Relaxed surfaces of BeTe (P63mc)

Miller indices refer to the conventional cell with roughly a = 4.0 Å, c = 6.6 Å. A slab's termination, or an adsorbate's site, needn't be the most stable one. Unless it was free, the lattice is the bulk crystal's, which may come from another functional.

A (10-10) slab (14 Be and 14 Te atoms), relaxed in r2SCAN+rVV10 with the first 8 atoms held:
28
Lattice="3.9723 0 0 0 6.5583 0 0 0 36.0475" pbc="T T F"
Be 0 3.281 15.157
Te 0 5.73 15.157
Be 0 0.002 17.45
Te 0 2.451 17.45
Be 1.986 3.281 18.597
Te 1.986 5.73 18.597
Be 1.986 0.002 20.891
Te 1.986 2.451 20.891
Te 1.986 2.523 6.991
Be 1.986 0.319 7.667
Be 0 3.203 8.216
Te 0 5.712 8.262
Be 0 0.015 10.599
Te 0 2.456 10.563
Be 1.986 3.269 11.712
Te 1.986 5.725 11.724
Be 1.986 0.006 14.017
Te 1.986 2.452 14.012
Be 0 3.285 22.031
Te 0 5.731 22.036
Te 0 2.446 24.324
Be 0 6.548 24.335
Be 1.986 3.294 25.449
Te 1.986 5.736 25.484
Te 1.986 2.433 27.786
Be 1.986 6.483 27.831
Be 0 3.598 28.381
Te 0 5.803 29.056
